Relaxed structures: Ba3P2O2S6

In Ba3P2O2S6, every S atom was replaced by Se or Te. Each began in the structure of Ba3P2O2S6, and the atoms and the lattice relaxed within its symmetry.

Ba3P2O2S6 (P-3m1), relaxed in r2SCAN+rVV10 (our DFT code):
{"group": "P-3m1", "cell": {"a": 6.814, "c": 7.811}, "sites": [["Ba", "1a", 0, 0, 0], ["Ba", "2d", "1/3", "2/3", 0.3386], ["O", "2d", "1/3", "2/3", 0.003], ["P", "2d", "1/3", "2/3", 0.8087], ["S", "6i", 0.1748, 0.3496, 0.7011]]}

Ba3P2O2S6 (P-3m1), relaxed in LDA (SIESTA):
{"group": "P-3m1", "cell": {"a": 6.667, "c": 7.713}, "sites": [["Ba", "1a", 0, 0, 0], ["Ba", "2d", "1/3", "2/3", 0.3388], ["O", "2d", "1/3", "2/3", 0.0051], ["P", "2d", "1/3", "2/3", 0.8068], ["S", "6i", 0.1712, 0.3423, 0.6953]]}

Ba3P2O2Se6 (P-3m1), relaxed in r2SCAN+rVV10 (our DFT code):
{"group": "P-3m1", "cell": {"a": 7.191, "c": 7.957}, "sites": [["Ba", "1a", 0, 0, 0], ["Ba", "2d", "1/3", "2/3", 0.3365], ["O", "2d", "1/3", "2/3", 0.0082], ["P", "2d", "1/3", "2/3", 0.8177], ["Se", "6i", 0.1727, 0.3454, 0.6998]]}

Ba3P2O2Se6 (P-3m1), relaxed in LDA (SIESTA):
{"group": "P-3m1", "cell": {"a": 7.054, "c": 7.862}, "sites": [["Ba", "1a", 0, 0, 0], ["Ba", "2d", "1/3", "2/3", 0.3379], ["O", "2d", "1/3", "2/3", 0.0118], ["P", "2d", "1/3", "2/3", 0.8178], ["Se", "6i", 0.1692, 0.3384, 0.6946]]}

Ba3P2O2Te6 (P-3m1), unstable to distortion according to a learned potential, relaxed in r2SCAN+rVV10 (our DFT code):
{"group": "P-3m1", "cell": {"a": 7.864, "c": 8.235}, "sites": [["Ba", "1a", 0, 0, 0], ["Ba", "2d", "1/3", "2/3", 0.3332], ["O", "2d", "1/3", "2/3", 0.0197], ["P", "2d", "1/3", "2/3", 0.8355], ["Te", "6i", 0.1721, 0.3441, 0.701]]}

Ba3P2O2Se6 (P-3m1), held on the lattice of Ba3P2O2S6, relaxed in r2SCAN+rVV10 (our DFT code):
{"group": "P-3m1", "cell": {"a": 6.814, "c": 7.811}, "sites": [["Ba", "1a", 0, 0, 0], ["Ba", "2d", "1/3", "2/3", 0.3391], ["O", "2d", "1/3", "2/3", 0.0085], ["P", "2d", "1/3", "2/3", 0.8146], ["Se", "6i", 0.1671, 0.3342, 0.6926]]}
